Relaxed structures from a DFT study of one Mn atom on free-standing monolayer h-BN with a six-atom hole (one ring)

They can include metastable forms and reference structures, such as a clean host or a free molecule. Learned potentials proposed many of the starting structures, and made any amorphous part.

A slab (B33MnN33, net moment 1 μB), relaxed in r2SCAN+rVV10:
67
Lattice="14.9964 0 0 -7.4982 12.9873 0 0 0 14" pbc="T T F"
N 3.739 0.715 7.035
N 6.226 0.732 7.021
N 8.715 0.732 6.999
N 11.208 0.727 6.982
B 5.012 1.464 7.031
B 7.475 1.457 7.008
B 9.958 1.458 6.985
B 12.419 1.459 6.975
B 2.775 1.637 7.035
N -0.027 2.823 6.998
N 2.459 2.932 7.034
N 4.975 2.907 7.03
N 7.471 2.902 7.003
N 9.967 2.897 6.977
N 12.473 2.869 6.97
B -1.225 3.561 6.982
B 1.126 3.595 7.013
B 6.232 3.632 7.013
B 8.722 3.626 6.985
B 11.223 3.613 6.969
B 3.744 3.66 7.03
N -1.281 5.04 6.979
N 1.206 5.056 7.008
N 3.717 5.078 7.02
N 6.218 5.07 7.003
N 8.717 5.067 6.976
N 11.215 5.056 6.965
B -2.523 5.774 6.97
B -0.045 5.776 6.992
B 2.445 5.785 7.012
B 4.969 5.797 7.008
B 7.471 5.792 6.985
B 9.97 5.791 6.967
N -2.54 7.226 6.973
N -0.041 7.225 6.991
N 2.46 7.229 7.005
N 4.962 7.233 6.998
N 7.462 7.235 6.977
N 9.957 7.236 6.965
B -1.291 7.947 6.984
B 1.205 7.947 6.998
B 6.211 7.946 6.986
B -3.789 7.967 6.971
B 3.709 7.957 7
B 8.711 7.965 6.97
N -3.804 9.409 6.98
N -1.291 9.391 6.992
N 1.211 9.392 6.999
N 3.716 9.401 6.996
N 6.203 9.394 6.982
N 8.691 9.419 6.971
B -2.549 10.112 6.993
B -0.043 10.108 6.999
B 2.461 10.113 6.997
B 4.963 10.145 6.989
B 7.443 10.078 6.976
B -5.057 10.197 6.982
N -5.097 11.604 6.999
N -2.546 11.556 7.009
N -0.038 11.555 7.005
N 2.471 11.556 6.996
N 4.999 11.579 6.988
B -3.852 12.216 7.014
B -1.296 12.264 7.013
B 1.217 12.272 7.001
B 3.74 12.264 6.989
Mn 6.691 12.556 6.986

A slab (B33MnN33, net moment 1 μB), relaxed in r2SCAN+rVV10:
67
Lattice="14.9964 0 0 -7.4982 12.9873 0 0 0 14" pbc="T T F"
N 3.744 0.718 7.007
N 6.237 0.724 7
N 8.725 0.723 6.991
N 11.212 0.707 6.985
B 2.532 1.45 7.01
B 4.993 1.449 7.004
B 7.476 1.448 6.996
B 9.939 1.455 6.988
B 12.176 1.628 6.99
N -0.018 2.814 7.008
N 2.479 2.86 7.012
N 4.984 2.888 7.006
N 7.481 2.893 6.997
N 9.976 2.898 6.991
N 12.492 2.923 6.996
B -1.171 3.586 7.005
B 1.18 3.553 7.012
B 3.728 3.604 7.012
B 6.229 3.617 7.004
B 8.719 3.624 6.997
B 11.207 3.651 6.996
N -1.252 5.047 7.008
N 1.236 5.031 7.014
N 3.736 5.048 7.014
N 6.234 5.058 7.009
N 8.733 5.062 7.003
N 11.234 5.069 7.003
B -2.49 5.776 7.007
B 0 5.767 7.012
B 2.478 5.765 7.015
B 4.981 5.782 7.013
B 7.48 5.784 7.008
B 9.982 5.788 7.005
N -2.506 7.22 7.01
N -0.004 7.216 7.013
N 2.495 7.217 7.015
N 4.994 7.227 7.015
N 7.489 7.226 7.013
N 9.989 7.224 7.01
B -3.754 7.948 7.011
B -1.25 7.939 7.011
B 1.246 7.938 7.013
B 8.74 7.937 7.013
B 3.744 7.958 7.014
B 6.24 7.956 7.015
N -3.761 9.393 7.012
N -1.256 9.383 7.01
N 1.246 9.382 7.009
N 3.759 9.4 7.011
N 6.26 9.41 7.015
N 8.747 9.385 7.015
B -5.009 10.137 7.013
B -2.506 10.104 7.01
B -0.002 10.099 7.006
B 2.503 10.103 7.006
B 7.508 10.068 7.015
B 5.011 10.188 7.01
N -2.517 11.547 7.007
N -0.008 11.546 7.001
N 2.501 11.547 6.998
N -5.045 11.57 7.011
N 5.052 11.595 7.002
B 3.807 12.207 6.995
B -3.785 12.256 7.008
B -1.263 12.263 7.002
B 1.25 12.255 6.996
Mn -6.735 12.551 7.011

A slab (B33MnN33, net moment 1 μB), relaxed in r2SCAN+rVV10:
67
Lattice="14.9964 0 0 -7.4982 12.9873 0 0 0 14" pbc="T T F"
N 3.716 0.734 7.012
N 6.239 0.729 7.013
N 8.756 0.73 7.014
N 11.279 0.735 7.013
Mn -0.013 0.897 7.003
B 4.985 1.444 7.011
B 7.497 1.441 7.012
B 10.009 1.445 7.011
B 2.522 1.484 7.007
B 12.473 1.486 7.008
N -0.002 2.852 6.997
N 2.493 2.9 7.001
N 4.992 2.89 7.006
N 7.497 2.888 7.007
N 10.002 2.891 7.005
N 12.501 2.902 7.001
B -1.225 3.6 6.998
B 1.222 3.599 6.998
B 3.75 3.617 7.001
B 6.246 3.604 7.003
B 8.748 3.604 7.003
B 11.243 3.619 7
N 6.245 5.05 6.997
N -1.245 5.052 6.996
N 1.243 5.051 6.997
N 3.744 5.057 6.997
N 8.749 5.05 6.995
N 11.25 5.058 6.994
B -2.492 5.78 6.995
B -0.001 5.783 6.997
B 2.491 5.78 6.997
B 4.991 5.768 6.995
B 7.497 5.757 6.992
B 10.003 5.769 6.992
N -2.498 7.225 6.994
N 0 7.226 6.998
N 2.497 7.225 6.997
N 4.989 7.213 6.993
N 7.497 7.209 6.987
N 10.007 7.213 6.988
B 6.23 7.898 6.991
B 8.766 7.898 6.986
B -3.741 7.96 6.992
B -1.248 7.953 6.998
B 1.247 7.953 7
B 3.74 7.961 6.997
N -3.753 9.397 6.995
N -1.251 9.393 7.003
N 1.25 9.393 7.005
N 3.753 9.398 7
N 6.218 9.375 6.995
N 8.778 9.374 6.986
B 7.499 9.749 6.992
B -2.504 10.121 7.003
B 0 10.115 7.007
B 2.503 10.122 7.006
B -4.977 10.198 6.995
B 4.978 10.199 7
N -5.07 11.582 7.001
N -2.523 11.56 7.009
N 0 11.557 7.011
N 2.522 11.561 7.011
N 5.07 11.584 7.004
B -3.831 12.25 7.008
B -1.267 12.268 7.012
B 1.265 12.269 7.013
B 3.83 12.252 7.01

A slab (B33MnN33, net moment 1 μB), relaxed in r2SCAN+rVV10:
67
Lattice="14.9964 0 0 -7.4982 12.9873 0 0 0 14" pbc="T T F"
N 3.765 0.71 6.994
N 6.252 0.726 6.987
N 8.742 0.726 6.991
N 11.236 0.721 6.998
B 5.038 1.458 6.986
B 7.502 1.45 6.989
B 9.985 1.451 6.998
B 12.447 1.453 7.01
B 2.8 1.631 6.995
N 0 2.818 7.01
N 2.486 2.926 6.991
N 5.001 2.901 6.981
N 7.497 2.895 6.99
N 9.994 2.89 7.006
N 12.5 2.863 7.018
B -1.198 3.556 7.017
B 1.152 3.59 7
B 6.258 3.626 6.986
B 8.749 3.619 7.001
B 11.25 3.607 7.016
B 3.77 3.654 6.983
N -1.255 5.035 7.017
N 1.233 5.051 6.997
N 3.743 5.071 6.98
N 6.245 5.064 6.987
N 8.744 5.06 7.005
N 11.242 5.051 7.02
B -2.497 5.769 7.019
B -0.019 5.77 7.007
B 2.471 5.779 6.988
B 4.996 5.79 6.983
B 7.498 5.785 6.997
B 9.997 5.785 7.015
N -2.514 7.221 7.018
N -0.015 7.22 7.005
N 2.487 7.223 6.987
N 4.988 7.226 6.984
N 7.489 7.228 6.999
N 9.983 7.23 7.016
B -1.265 7.942 7.011
B 1.231 7.942 6.995
B 6.238 7.939 6.99
B -3.763 7.961 7.017
B 3.735 7.95 6.985
B 8.737 7.958 7.009
N -3.778 9.403 7.013
N -1.265 9.386 7.006
N 1.237 9.386 6.994
N 3.742 9.395 6.986
N 6.23 9.386 6.988
N 8.717 9.412 7.008
B -2.523 10.106 7.007
B -0.017 10.103 6.998
B 2.487 10.107 6.989
B 4.99 10.138 6.987
B 7.469 10.07 7
B -5.031 10.19 7.011
N -0.011 11.549 6.992
N -5.072 11.598 7.005
N -2.521 11.55 6.999
N 2.499 11.55 6.99
N 5.028 11.571 6.987
B -3.827 12.211 7
B -1.27 12.258 6.993
B 1.244 12.266 6.99
B 3.768 12.258 6.991
Mn 6.728 12.534 6.997
